Relaxed structures from a DFT study of CH on N's site in free-standing monolayer h-BN

They can include metastable forms and reference structures, such as a clean host or a free molecule. Learned potentials proposed many of the starting structures, and made any amorphous part.

A slab (B81CHN80, charge +2), relaxed in r2SCAN+rVV10:
163
Lattice="22.4948 0 0 -11.2474 19.4811 0 0 0 16" pbc="T T F"
B 9.999 -0.001 7.018
B 12.497 -0.001 7.019
N 9.999 1.443 7.016
N 12.497 1.443 7.017
B 8.749 2.164 7.028
B 11.248 2.165 7.01
B 13.747 2.164 7.029
N 8.75 3.608 7.019
N 11.248 3.607 7.002
N 13.746 3.608 7.02
B 7.501 4.331 7.036
B 10 4.329 7.003
B 12.496 4.329 7.003
B 14.995 4.331 7.037
N 7.5 5.773 7.02
N 9.999 5.772 6.993
N 12.497 5.772 6.994
N 14.996 5.773 7.021
B 6.252 6.494 7.035
B 8.748 6.493 6.999
B 11.248 6.495 6.987
B 13.748 6.493 7
B 16.244 6.494 7.036
N 6.25 7.938 7.017
N 8.749 7.937 6.992
N 11.248 7.937 6.983
N 13.747 7.937 6.993
N 16.246 7.938 7.018
B -4.998 8.659 7.027
B 4.999 8.659 7.026
B 7.499 8.66 7
B 9.999 8.657 6.986
B 12.496 8.657 6.987
B 14.997 8.66 7.001
N -4.998 10.102 7.014
N -2.499 10.101 7.029
N 0.001 10.101 7.037
N 2.5 10.101 7.029
N 4.999 10.102 7.013
N 7.499 10.101 6.998
N 9.998 10.101 6.991
N 12.498 10.101 6.991
N 14.997 10.101 6.999
B -6.249 10.822 7.007
B -3.748 10.824 7.017
B -1.248 10.822 7.024
B 1.249 10.822 7.024
B 3.75 10.824 7.016
B 6.25 10.822 7.006
B 8.747 10.821 6.999
B 11.248 10.823 6.998
B 13.748 10.821 7
N -6.247 12.265 7.013
N -3.748 12.266 7.01
N -1.249 12.266 7.009
N 1.25 12.266 7.009
N 3.749 12.266 7.01
N 6.248 12.265 7.013
N 8.748 12.264 7.016
N 11.248 12.264 7.018
N 13.748 12.264 7.016
B -7.497 12.987 7.025
B -4.997 12.987 7.016
B -2.5 12.987 7.009
B 0.001 12.988 7.006
B 2.501 12.987 7.008
B 4.998 12.987 7.016
B 7.498 12.987 7.025
B 9.999 12.984 7.033
B 12.497 12.984 7.033
N -4.998 14.43 7.028
N -2.499 14.43 7.009
N 0.001 14.43 7.002
N 2.5 14.43 7.01
N 4.999 14.43 7.028
B -3.748 15.153 7.024
B -1.248 15.151 7.006
B 1.249 15.151 7.006
B 3.75 15.153 7.024
N -3.749 16.595 7.037
N -1.249 16.595 7.01
N 1.25 16.595 7.011
N 3.75 16.595 7.037
B -2.5 17.316 7.025
B 0.001 17.317 7.01
B 2.501 17.316 7.026
N -2.499 18.759 7.03
N 0.001 18.759 7.013
N 2.5 18.759 7.031
B 7.499 0.001 7.057
B 14.997 0.001 7.058
N 7.502 1.443 7.055
N 14.994 1.443 7.056
B 6.256 2.165 7.092
B 16.24 2.165 7.093
N 6.253 3.609 7.077
N 16.243 3.609 7.078
B 5.003 4.331 7.113
B 17.493 4.331 7.115
N 5.002 5.775 7.076
N 17.494 5.775 7.078
B -3.752 6.499 7.093
B 3.753 6.499 7.092
N -3.75 7.939 7.055
N -1.249 7.936 7.091
N 1.25 7.936 7.091
N 3.751 7.939 7.054
B -2.5 8.658 7.057
B 0.001 8.659 7.073
B 2.501 8.658 7.057
N -7.496 14.428 7.052
N 7.497 14.428 7.052
N 9.997 14.426 7.074
N 12.498 14.426 7.074
B -8.745 15.146 7.089
B 8.746 15.146 7.09
B 11.248 15.147 7.111
B -6.249 15.151 7.055
B 6.25 15.151 7.056
N -6.248 16.595 7.089
N 6.249 16.595 7.09
B -4.997 17.316 7.072
B 4.998 17.316 7.073
N -4.998 18.759 7.09
N 5 18.759 7.092
B 4.999 -0.001 7.154
B 17.497 -0.001 7.155
N 5.008 1.444 7.153
N 17.488 1.444 7.154
B 3.764 2.17 7.232
B 18.731 2.17 7.233
N 3.758 3.612 7.196
N 18.737 3.613 7.198
B 2.512 4.339 7.232
B 19.984 4.339 7.233
N -2.504 5.779 7.155
N 0.001 5.771 7.215
N 2.505 5.779 7.153
B -1.249 6.494 7.155
B 1.25 6.494 7.155
N -8.744 16.587 7.151
N 8.745 16.587 7.152
N 11.248 16.585 7.194
B -7.497 17.317 7.152
B 7.499 17.317 7.153
B 9.995 17.301 7.231
B 12.5 17.301 7.231
N -7.498 18.76 7.213
N 7.499 18.76 7.214
B 2.502 -0.002 7.332
B 19.993 -0.002 7.333
B 0.001 4.332 7.334
N 2.523 1.45 7.368
N 19.973 1.45 7.369
N -1.267 3.624 7.369
N 1.268 3.623 7.369
N -9.992 18.736 7.368
N 9.993 18.736 7.368
B 1.296 2.191 7.539
B 21.2 2.191 7.539
B 11.248 19.428 7.538
C 0.001 1.443 7.908
H 0.001 1.443 9.017

A slab (B81CHN80, charge +1, net moment 1 μB), relaxed in r2SCAN+rVV10:
163
Lattice="22.4948 0 0 -11.2474 19.4811 0 0 0 16" pbc="T T F"
B 9.999 -0.001 7.022
B 12.496 -0.001 7.022
N 9.999 1.443 7.018
N 12.497 1.443 7.018
B 8.75 2.164 7.03
B 11.248 2.166 7.012
B 13.746 2.164 7.03
N 8.75 3.608 7.021
N 11.248 3.608 7.006
N 13.746 3.608 7.021
B 7.501 4.331 7.038
B 10 4.329 7.007
B 12.496 4.329 7.007
B 14.995 4.331 7.038
N 7.5 5.773 7.024
N 9.999 5.772 7
N 12.497 5.772 7
N 14.995 5.773 7.024
B 6.252 6.495 7.038
B 8.748 6.494 7.006
B 11.248 6.495 6.996
B 13.747 6.494 7.006
B 16.244 6.495 7.038
N 6.25 7.938 7.021
N 8.749 7.937 7
N 11.248 7.937 6.993
N 13.747 7.937 7
N 16.246 7.938 7.021
B -4.999 8.659 7.03
B 5 8.659 7.029
B 7.499 8.66 7.006
B 9.999 8.658 6.996
B 12.496 8.658 6.996
B 14.996 8.66 7.007
N -4.999 10.102 7.018
N -2.499 10.101 7.035
N 0 10.101 7.044
N 2.5 10.101 7.034
N 4.999 10.102 7.017
N 7.499 10.101 7.004
N 9.998 10.101 6.999
N 12.498 10.101 6.999
N 14.997 10.101 7.005
B -6.249 10.822 7.011
B -3.749 10.824 7.022
B -1.248 10.822 7.032
B 1.249 10.822 7.032
B 3.749 10.824 7.021
B 6.25 10.822 7.011
B 8.747 10.821 7.006
B 11.248 10.823 7.005
B 13.748 10.821 7.006
N -6.247 12.265 7.017
N -3.748 12.266 7.017
N -1.249 12.266 7.02
N 1.25 12.266 7.02
N 3.749 12.266 7.017
N 6.248 12.265 7.016
N 8.748 12.264 7.02
N 11.248 12.264 7.023
N 13.748 12.264 7.02
B -7.497 12.987 7.028
B -4.997 12.987 7.021
B -2.5 12.987 7.018
B 0 12.989 7.018
B 2.501 12.987 7.018
B 4.998 12.987 7.021
B 7.498 12.987 7.028
B 9.999 12.984 7.036
B 12.497 12.984 7.036
N -4.998 14.431 7.034
N -2.499 14.431 7.02
N 0 14.43 7.015
N 2.5 14.431 7.02
N 4.999 14.431 7.033
B -3.749 15.153 7.032
B -1.248 15.151 7.018
B 1.249 15.151 7.018
B 3.749 15.153 7.031
N -3.749 16.595 7.043
N -1.249 16.595 7.02
N 1.25 16.595 7.02
N 3.75 16.595 7.043
B -2.5 17.316 7.032
B 0 17.317 7.018
B 2.501 17.316 7.032
N -2.499 18.759 7.034
N 0 18.759 7.018
N 2.5 18.759 7.034
B 5 0 7.149
B 7.499 0.001 7.059
B 14.997 0.001 7.058
B 17.496 0 7.149
N 5.008 1.444 7.147
N 7.502 1.443 7.055
N 14.994 1.443 7.055
N 17.488 1.444 7.146
B 6.256 2.165 7.089
B 16.24 2.165 7.089
N 6.253 3.609 7.075
N 16.243 3.609 7.075
B 5.004 4.332 7.109
B 17.492 4.332 7.11
N -2.504 5.779 7.147
N 2.505 5.779 7.147
N 5.002 5.775 7.075
N 17.493 5.775 7.076
B -3.752 6.499 7.09
B 1.25 6.494 7.15
B 3.753 6.499 7.09
N -3.75 7.94 7.055
N -1.249 7.937 7.092
N 1.25 7.937 7.091
N 3.751 7.94 7.055
B -2.5 8.658 7.059
B 0 8.66 7.076
B 2.501 8.658 7.059
N -7.496 14.428 7.054
N 7.497 14.428 7.053
N 9.997 14.426 7.073
N 12.498 14.426 7.074
B -8.745 15.146 7.088
B 8.746 15.146 7.088
B 11.248 15.147 7.107
B -6.249 15.151 7.058
B 6.25 15.151 7.057
N -8.744 16.587 7.145
N -6.248 16.595 7.09
N 6.249 16.595 7.09
N 8.745 16.587 7.145
B -7.498 17.316 7.149
B -4.997 17.316 7.075
B 4.998 17.316 7.075
B 7.499 17.317 7.148
N -4.999 18.76 7.091
N 4.999 18.76 7.09
B 3.765 2.17 7.223
B 18.731 2.17 7.223
N 3.758 3.613 7.187
N 18.738 3.613 7.187
B 2.512 4.34 7.224
B 19.984 4.34 7.223
N 0 5.771 7.207
B -1.249 6.494 7.15
N 11.248 16.585 7.185
B 9.995 17.301 7.221
B 12.501 17.301 7.222
N -7.499 18.76 7.206
N 7.5 18.76 7.206
B 2.502 -0.001 7.323
B 19.994 -0.001 7.322
B 0 4.332 7.324
N 2.523 1.451 7.358
N 19.973 1.451 7.357
N -1.267 3.624 7.358
N 1.268 3.624 7.358
N -9.992 18.736 7.357
N 9.993 18.736 7.356
B 1.297 2.191 7.528
B 21.199 2.191 7.527
B 11.248 19.427 7.526
C 0 1.443 7.898
H 0 1.442 9.007

A slab (B81CHN80), relaxed in r2SCAN+rVV10:
163
Lattice="22.4948 0 0 -11.2474 19.4811 0 0 0 16" pbc="T T F"
B 5 0 7.134
B 7.5 0 7.075
B 9.998 -0.001 7.06
B 12.497 -0.001 7.06
B 14.996 0 7.074
B 17.495 0 7.132
N 5.008 1.444 7.13
N 7.502 1.443 7.072
N 9.999 1.442 7.059
N 12.496 1.442 7.058
N 14.993 1.443 7.07
N 17.487 1.444 7.128
B 6.255 2.166 7.092
B 8.751 2.165 7.062
B 11.248 2.164 7.057
B 13.745 2.165 7.061
B 16.24 2.166 7.09
N 6.253 3.609 7.083
N 8.75 3.608 7.059
N 11.248 3.607 7.055
N 13.745 3.608 7.057
N 16.242 3.609 7.081
B 5.005 4.332 7.106
B 7.502 4.33 7.065
B 9.999 4.329 7.055
B 12.496 4.329 7.055
B 14.994 4.33 7.064
B 17.49 4.332 7.104
N -2.504 5.78 7.13
N 2.505 5.78 7.132
N 5.003 5.775 7.083
N 7.501 5.773 7.06
N 9.999 5.772 7.054
N 12.497 5.772 7.054
N 14.995 5.773 7.059
N 17.493 5.775 7.081
B -3.753 6.498 7.091
B -1.25 6.494 7.136
B 1.251 6.494 7.137
B 3.754 6.498 7.093
B 6.252 6.496 7.065
B 8.75 6.494 7.056
B 11.248 6.494 7.053
B 13.746 6.494 7.055
B 16.244 6.496 7.064
N -3.751 7.94 7.072
N -1.249 7.937 7.095
N 1.25 7.937 7.095
N 3.751 7.94 7.073
N 6.25 7.938 7.059
N 8.749 7.937 7.054
N 11.248 7.937 7.053
N 13.747 7.937 7.054
N 16.245 7.938 7.058
B -5 8.66 7.061
B -2.499 8.659 7.076
B 0 8.658 7.087
B 2.5 8.659 7.076
B 5.001 8.66 7.062
B 7.5 8.659 7.055
B 9.998 8.658 7.053
B 12.497 8.658 7.053
B 14.996 8.659 7.054
N -4.999 10.102 7.058
N -2.499 10.102 7.065
N 0 10.101 7.07
N 2.5 10.102 7.065
N 4.999 10.102 7.059
N 7.499 10.101 7.055
N 9.998 10.1 7.053
N 12.497 10.1 7.053
N 14.997 10.101 7.054
B -6.248 10.823 7.056
B -3.749 10.823 7.06
B -1.249 10.823 7.065
B 1.25 10.823 7.066
B 3.749 10.823 7.061
B 6.249 10.823 7.056
B 8.748 10.822 7.054
B 11.248 10.821 7.053
B 13.747 10.822 7.054
N -6.247 12.265 7.057
N -3.748 12.266 7.059
N -1.249 12.266 7.061
N 1.25 12.266 7.062
N 3.749 12.266 7.06
N 6.248 12.265 7.058
N 8.748 12.264 7.056
N 11.248 12.263 7.057
N 13.748 12.264 7.056
B -7.497 12.985 7.06
B -4.998 12.987 7.059
B -2.499 12.987 7.06
B 0 12.987 7.061
B 2.499 12.987 7.061
B 4.999 12.987 7.06
B 7.498 12.985 7.06
B 9.998 12.984 7.062
B 12.498 12.984 7.062
N -7.496 14.427 7.07
N -4.998 14.43 7.064
N -2.499 14.43 7.061
N 0 14.43 7.06
N 2.499 14.43 7.061
N 4.999 14.43 7.064
N 7.497 14.427 7.07
N 9.997 14.426 7.08
N 12.498 14.426 7.08
B -8.746 15.146 7.089
B 8.746 15.146 7.089
B 11.248 15.145 7.103
B -6.248 15.151 7.074
B -3.748 15.152 7.064
B -1.249 15.152 7.061
B 1.25 15.152 7.061
B 3.749 15.152 7.065
B 6.248 15.151 7.074
N -8.744 16.587 7.128
N -6.248 16.595 7.092
N -3.749 16.595 7.069
N -1.249 16.595 7.061
N 1.25 16.594 7.061
N 3.749 16.595 7.069
N 6.249 16.595 7.092
N 8.745 16.587 7.127
B -7.498 17.315 7.133
B -4.998 17.316 7.085
B -2.499 17.316 7.065
B 0 17.316 7.061
B 2.499 17.316 7.065
B 4.999 17.316 7.085
B 7.498 17.315 7.132
N -4.998 18.759 7.093
N -2.499 18.759 7.065
N 0 18.759 7.06
N 2.499 18.759 7.064
N 4.999 18.759 7.092
B 3.765 2.168 7.192
B 18.731 2.168 7.19
N 3.758 3.612 7.163
N 18.737 3.612 7.161
B 2.511 4.34 7.193
B 19.985 4.34 7.192
N 0 5.771 7.182
N 11.248 16.585 7.161
B 9.994 17.302 7.19
B 12.502 17.302 7.19
N -7.499 18.76 7.178
N 7.499 18.76 7.177
B 2.501 0 7.278
B 19.995 -0.001 7.277
N 19.973 1.45 7.307
N 2.522 1.45 7.308
N -1.267 3.623 7.311
N 1.268 3.623 7.312
B 0 4.33 7.283
N -9.993 18.737 7.308
N 9.993 18.737 7.307
B 1.297 2.192 7.472
B 21.198 2.191 7.471
B 11.248 19.427 7.47
C 0 1.443 7.838
H -0.001 1.443 8.947

A slab (B81CHN80), relaxed in HSE06:
163
Lattice="22.4557 0 0 -11.2278 19.4472 0 0 0 16" pbc="T T F"
B 9.98 0 7.016
B 12.475 0 7.015
N 9.981 1.44 7.009
N 12.475 1.44 7.008
B 8.735 2.161 7.024
B 11.228 2.161 7
B 13.721 2.161 7.024
N 8.734 3.601 7.011
N 11.228 3.601 6.988
N 13.722 3.601 7.011
B 7.488 4.322 7.032
B 9.981 4.322 6.989
B 12.475 4.322 6.989
B 14.968 4.322 7.033
N 7.487 5.763 7.012
N 9.981 5.762 6.976
N 12.475 5.762 6.977
N 14.969 5.763 7.013
B 6.24 6.484 7.031
B 8.734 6.483 6.985
B 11.228 6.483 6.969
B 13.722 6.483 6.986
B 16.216 6.484 7.033
N 6.239 7.924 7.007
N 8.733 7.923 6.974
N 11.228 7.923 6.963
N 13.723 7.923 6.976
N 16.217 7.924 7.011
B -4.991 8.645 7.024
B 4.991 8.645 7.021
B 7.486 8.644 6.986
B 9.981 8.643 6.967
B 12.475 8.643 6.969
B 14.97 8.644 6.989
N -4.99 10.085 7.008
N -2.495 10.084 7.032
N 0 10.083 7.044
N 2.495 10.084 7.03
N 4.99 10.084 7.004
N 7.485 10.084 6.983
N 9.98 10.083 6.973
N 12.476 10.083 6.975
N 14.971 10.084 6.987
B -6.237 10.804 6.999
B -3.742 10.804 7.015
B -1.247 10.804 7.029
B 1.247 10.804 7.028
B 3.742 10.804 7.012
B 6.238 10.804 6.994
B 8.733 10.803 6.985
B 11.228 10.803 6.983
B 13.723 10.803 6.987
N -6.237 12.244 7.008
N -3.742 12.245 7.01
N -1.247 12.244 7.013
N 1.248 12.244 7.011
N 3.742 12.245 7.006
N 6.237 12.244 7.003
N 8.732 12.243 7.005
N 11.228 12.243 7.01
N 13.724 12.243 7.009
B -7.484 12.963 7.023
B -4.99 12.965 7.015
B -2.495 12.965 7.011
B 0 12.965 7.009
B 2.495 12.965 7.008
B 4.99 12.965 7.011
B 7.485 12.963 7.019
B 9.98 12.962 7.028
B 12.476 12.962 7.03
N -4.99 14.406 7.033
N -2.495 14.405 7.013
N 0 14.405 7.005
N 2.495 14.405 7.01
N 4.99 14.406 7.028
B -3.742 15.126 7.03
B -1.247 15.126 7.01
B 1.248 15.126 7.009
B 3.743 15.126 7.026
N -3.743 16.566 7.046
N -1.248 16.566 7.013
N 1.248 16.566 7.012
N 3.743 16.566 7.042
B -2.495 17.286 7.03
B 0 17.286 7.011
B 2.495 17.286 7.028
N -2.495 18.727 7.033
N 0 18.727 7.01
N 2.495 18.727 7.031
B 7.486 0 7.065
B 14.97 0 7.063
N 7.488 1.44 7.059
N 14.967 1.44 7.058
B 6.243 2.162 7.102
B 16.212 2.162 7.101
N 6.242 3.603 7.083
N 16.214 3.603 7.083
B 4.996 4.325 7.123
B 17.46 4.325 7.124
N 4.993 5.765 7.081
N 17.463 5.765 7.083
B -3.746 6.487 7.102
B 3.746 6.487 7.1
N -3.744 7.926 7.059
N -1.247 7.923 7.104
N 1.248 7.923 7.103
N 3.744 7.926 7.057
B -2.495 8.643 7.064
B 0 8.643 7.085
B 2.495 8.643 7.062
N -7.483 14.403 7.058
N 7.484 14.403 7.054
N 9.98 14.401 7.078
N 12.476 14.401 7.08
B -8.731 15.12 7.099
B -6.237 15.125 7.064
B 6.238 15.125 7.059
B 8.731 15.12 7.097
B 11.228 15.119 7.12
N -6.238 16.566 7.104
N 6.238 16.566 7.1
B -4.99 17.286 7.086
B 4.99 17.286 7.082
N -4.99 18.727 7.105
N 4.99 18.727 7.102
B 4.991 0 7.172
B 17.464 0 7.169
N 4.999 1.441 7.17
N 17.457 1.441 7.168
N 3.752 3.606 7.214
N 18.704 3.607 7.214
N -2.5 5.77 7.17
N 0 5.761 7.235
N 2.5 5.77 7.169
B -1.248 6.483 7.171
B 1.249 6.483 7.171
N -8.729 16.558 7.168
N 8.729 16.558 7.166
N 11.228 16.556 7.211
B -7.485 17.285 7.171
B 7.485 17.285 7.168
B 9.976 17.271 7.249
N -7.486 18.727 7.235
N 7.486 18.727 7.232
B 3.758 2.165 7.253
B 18.698 2.165 7.252
B 2.506 4.333 7.252
B 19.949 4.333 7.253
B 12.48 17.271 7.251
B 2.497 -0.001 7.356
B 19.959 -0.001 7.354
N 2.519 1.448 7.392
N 19.937 1.448 7.391
N -1.266 3.618 7.393
N 1.266 3.618 7.393
B 0 4.323 7.356
N -9.975 18.702 7.391
N 9.975 18.702 7.39
B 1.297 2.189 7.559
B 21.159 2.189 7.559
B 11.228 19.39 7.558
C 0 1.44 7.929
H 0 1.44 9.037

A slab (B81CHN80, charge -1, net moment 1 μB), relaxed in r2SCAN+rVV10:
163
Lattice="22.4948 0 0 -11.2474 19.4811 0 0 0 16" pbc="T T F"
B 9.998 0 7.014
B 12.498 0 7.015
N 9.999 1.442 7.007
N 12.497 1.442 7.007
B 8.749 2.164 7.022
B 11.248 2.164 7
B 13.746 2.164 7.023
N 8.75 3.607 7.009
N 11.248 3.607 6.988
N 13.746 3.607 7.01
B 7.5 4.329 7.031
B 9.998 4.329 6.992
B 12.497 4.329 6.992
B 14.996 4.33 7.032
N 7.5 5.773 7.012
N 9.998 5.772 6.98
N 12.497 5.772 6.98
N 14.996 5.773 7.012
B 6.25 6.494 7.031
B 8.749 6.494 6.99
B 11.248 6.494 6.976
B 13.747 6.494 6.99
B 16.246 6.494 7.032
N 6.25 7.938 7.01
N 8.749 7.937 6.981
N 11.248 7.937 6.971
N 13.747 7.937 6.981
N 16.246 7.938 7.01
B -4.999 8.659 7.022
B 5 8.659 7.022
B 7.499 8.658 6.993
B 9.998 8.658 6.977
B 12.497 8.658 6.977
B 14.997 8.658 6.993
N -4.998 10.102 7.008
N -2.499 10.101 7.028
N 0 10.101 7.039
N 2.499 10.101 7.028
N 4.999 10.102 7.008
N 7.498 10.101 6.991
N 9.998 10.101 6.983
N 12.498 10.101 6.983
N 14.997 10.101 6.991
B -6.248 10.823 7.002
B -3.748 10.823 7.014
B -1.249 10.822 7.026
B 1.25 10.822 7.026
B 3.749 10.823 7.015
B 6.249 10.823 7.002
B 8.748 10.822 6.995
B 11.248 10.822 6.993
B 13.747 10.822 6.995
N -6.247 12.265 7.009
N -3.748 12.266 7.009
N -1.249 12.266 7.011
N 1.25 12.266 7.011
N 3.749 12.266 7.009
N 6.248 12.265 7.01
N 8.748 12.265 7.014
N 11.248 12.264 7.017
N 13.748 12.265 7.013
B -7.497 12.986 7.026
B -4.998 12.988 7.016
B -2.499 12.987 7.012
B 0 12.987 7.01
B 2.5 12.987 7.012
B 4.999 12.988 7.016
B 7.498 12.986 7.026
B 9.998 12.986 7.037
B 12.498 12.986 7.036
N -4.998 14.431 7.031
N -2.499 14.43 7.012
N 0 14.43 7.006
N 2.5 14.43 7.013
N 4.999 14.431 7.031
B -3.749 15.152 7.028
B -1.249 15.152 7.011
B 1.25 15.152 7.011
B 3.75 15.152 7.029
N -3.749 16.595 7.041
N -1.249 16.595 7.012
N 1.25 16.595 7.012
N 3.749 16.595 7.042
B -2.5 17.316 7.028
B 0 17.316 7.012
B 2.5 17.316 7.028
N -2.499 18.759 7.029
N 0 18.759 7.008
N 2.5 18.759 7.03
B 7.498 0 7.06
B 14.997 0 7.061
N 7.502 1.443 7.053
N 14.994 1.443 7.054
B 6.253 2.165 7.095
B 16.242 2.165 7.096
N 6.252 3.609 7.076
N 16.243 3.609 7.077
B 5.003 4.331 7.115
B 17.493 4.331 7.116
N 5.002 5.775 7.075
N 17.494 5.775 7.076
B -3.751 6.497 7.094
B 3.752 6.497 7.094
N -3.75 7.939 7.052
N -1.249 7.937 7.094
N 1.25 7.937 7.094
N 3.751 7.939 7.052
B -2.499 8.658 7.059
B 0 8.658 7.079
B 2.5 8.658 7.059
N -7.496 14.428 7.057
N 7.497 14.428 7.057
N 9.997 14.427 7.082
N 12.498 14.427 7.081
B -8.746 15.148 7.099
B 8.747 15.148 7.1
B 11.248 15.147 7.121
B -6.248 15.152 7.063
B 6.249 15.152 7.063
N -6.248 16.595 7.098
N 6.249 16.595 7.099
B -4.999 17.317 7.082
B 5 17.317 7.083
N -4.998 18.759 7.097
N 4.999 18.759 7.098
B 4.999 0 7.161
B 17.496 0 7.162
N 5.008 1.444 7.159
N 17.488 1.444 7.16
B 3.763 2.168 7.243
B 18.732 2.168 7.244
N 3.758 3.612 7.201
N 18.738 3.612 7.201
B 2.509 4.339 7.242
B 19.986 4.339 7.242
N -2.504 5.779 7.158
N 0 5.772 7.22
N 2.505 5.779 7.157
B -1.25 6.493 7.158
B 1.25 6.493 7.158
N -8.744 16.587 7.163
N 8.744 16.587 7.163
N 11.248 16.585 7.206
B -7.498 17.316 7.163
B 7.499 17.316 7.164
B 9.994 17.303 7.247
B 12.502 17.303 7.247
N -7.498 18.76 7.224
N 7.499 18.76 7.225
B 0 4.33 7.348
B 2.501 -0.001 7.35
B 19.995 -0.001 7.351
N 2.523 1.45 7.379
N 19.972 1.45 7.38
N -1.267 3.624 7.378
N 1.268 3.624 7.377
N -9.992 18.736 7.381
N 9.992 18.736 7.381
B 1.295 2.191 7.539
B 21.2 2.191 7.539
B 11.248 19.429 7.541
C 0 1.443 7.914
H 0.001 1.444 9.029

A slab (B81CHN80, charge -1, net moment 1 μB), relaxed in HSE06:
163
Lattice="22.4557 0 0 -11.2278 19.4472 0 0 0 16" pbc="T T F"
B 7.485 0 7.042
B 9.98 0 6.997
B 12.476 0 6.999
B 14.971 0 7.049
N 7.488 1.44 7.044
N 9.981 1.44 6.998
N 12.475 1.44 7.002
B 8.734 2.161 7.016
B 11.228 2.161 6.997
B 13.721 2.161 7.022
N 8.734 3.601 7.011
N 11.228 3.601 6.993
N 13.722 3.601 7.017
B 7.487 4.322 7.032
B 9.981 4.322 6.996
B 12.475 4.322 6.999
B 14.969 4.322 7.041
N 7.487 5.763 7.015
N 9.981 5.762 6.987
N 12.475 5.762 6.991
N 14.969 5.763 7.024
B 6.239 6.484 7.031
B 8.733 6.483 6.994
B 11.228 6.483 6.984
B 13.722 6.483 6.999
B 16.217 6.484 7.041
N 3.744 7.926 7.046
N 6.238 7.924 7.006
N 8.733 7.923 6.982
N 11.228 7.923 6.976
N 13.723 7.923 6.987
N 16.217 7.924 7.015
B -4.991 8.645 7.021
B 2.495 8.643 7.048
B 4.991 8.645 7.014
B 7.486 8.644 6.988
B 9.98 8.643 6.977
B 12.475 8.643 6.979
B 14.97 8.644 6.994
N -4.99 10.085 6.998
N -2.495 10.084 7.015
N 0 10.084 7.023
N 2.495 10.084 7.011
N 4.99 10.085 6.992
N 7.485 10.084 6.98
N 9.98 10.084 6.976
N 12.475 10.084 6.978
N 14.971 10.084 6.985
B -6.237 10.804 6.99
B -3.742 10.804 6.998
B -1.247 10.804 7.007
B 1.247 10.804 7.005
B 3.742 10.804 6.994
B 6.238 10.804 6.985
B 8.733 10.804 6.982
B 11.228 10.804 6.983
B 13.723 10.804 6.985
N -6.237 12.244 6.989
N -3.742 12.245 6.985
N -1.247 12.245 6.984
N 1.247 12.245 6.983
N 3.742 12.245 6.982
N 6.237 12.244 6.986
N 8.732 12.244 6.994
N 11.228 12.243 7
N 13.724 12.244 6.996
B -7.484 12.964 7.004
B -4.99 12.965 6.991
B -2.495 12.965 6.983
B 0 12.965 6.979
B 2.495 12.965 6.981
B 4.99 12.965 6.989
B 7.485 12.964 7.002
B 9.98 12.963 7.016
B 12.476 12.963 7.016
N -7.484 14.403 7.031
N -4.99 14.406 7.001
N -2.495 14.405 6.98
N 0 14.405 6.972
N 2.495 14.406 6.98
N 4.99 14.406 7.002
N 7.484 14.403 7.032
B -6.238 15.126 7.034
B -3.743 15.126 6.997
B -1.247 15.126 6.977
B 1.248 15.126 6.978
B 3.743 15.126 6.998
B 6.238 15.126 7.036
N -3.743 16.566 7.012
N -1.248 16.566 6.981
N 1.248 16.566 6.982
N 3.743 16.566 7.015
B -2.495 17.286 6.999
B 0 17.286 6.983
B 2.496 17.286 7.002
N -2.495 18.727 7.007
N 0 18.727 6.988
N 2.495 18.727 7.012
B 4.991 0 7.146
N 14.967 1.44 7.052
B 6.243 2.161 7.088
B 16.213 2.161 7.098
N 6.242 3.603 7.075
N 16.214 3.603 7.086
B 4.995 4.324 7.115
B 17.461 4.324 7.126
N 4.993 5.765 7.076
N 17.463 5.765 7.087
B -3.746 6.486 7.101
B 3.746 6.486 7.092
N -3.744 7.926 7.054
N -1.247 7.923 7.092
N 1.247 7.923 7.089
B -2.495 8.643 7.054
B 0 8.643 7.07
N 9.98 14.402 7.058
N 12.476 14.402 7.058
B -8.731 15.121 7.074
B 8.731 15.121 7.075
B 11.228 15.121 7.098
N -8.729 16.558 7.139
N -6.238 16.566 7.072
N 6.238 16.566 7.076
N 8.729 16.558 7.142
B -7.485 17.286 7.14
B -4.99 17.287 7.055
B 4.991 17.287 7.06
B 7.486 17.286 7.145
N -4.99 18.727 7.076
N 4.99 18.727 7.084
B 17.465 0 7.155
N 4.999 1.441 7.15
N 17.457 1.441 7.161
B 3.757 2.164 7.237
B 18.699 2.164 7.249
N 3.751 3.606 7.2
N 18.704 3.606 7.212
B 2.505 4.332 7.242
N -2.5 5.77 7.166
N 0 5.761 7.224
N 2.5 5.769 7.158
B -1.248 6.483 7.162
B 1.248 6.483 7.158
N 11.228 16.556 7.185
B 9.976 17.272 7.229
B 12.48 17.272 7.226
N -7.486 18.727 7.206
N 7.486 18.727 7.214
B 2.496 -0.001 7.336
B 19.96 -0.001 7.343
B 19.951 4.332 7.251
N 2.519 1.447 7.374
N 19.937 1.447 7.383
N -1.265 3.618 7.386
N 1.266 3.618 7.381
B 0 4.323 7.35
N -9.975 18.702 7.368
N 9.975 18.702 7.372
B 1.296 2.187 7.541
B 21.161 2.187 7.547
B 11.228 19.392 7.536
C 0.001 1.438 7.917
H 0.005 1.433 9.028
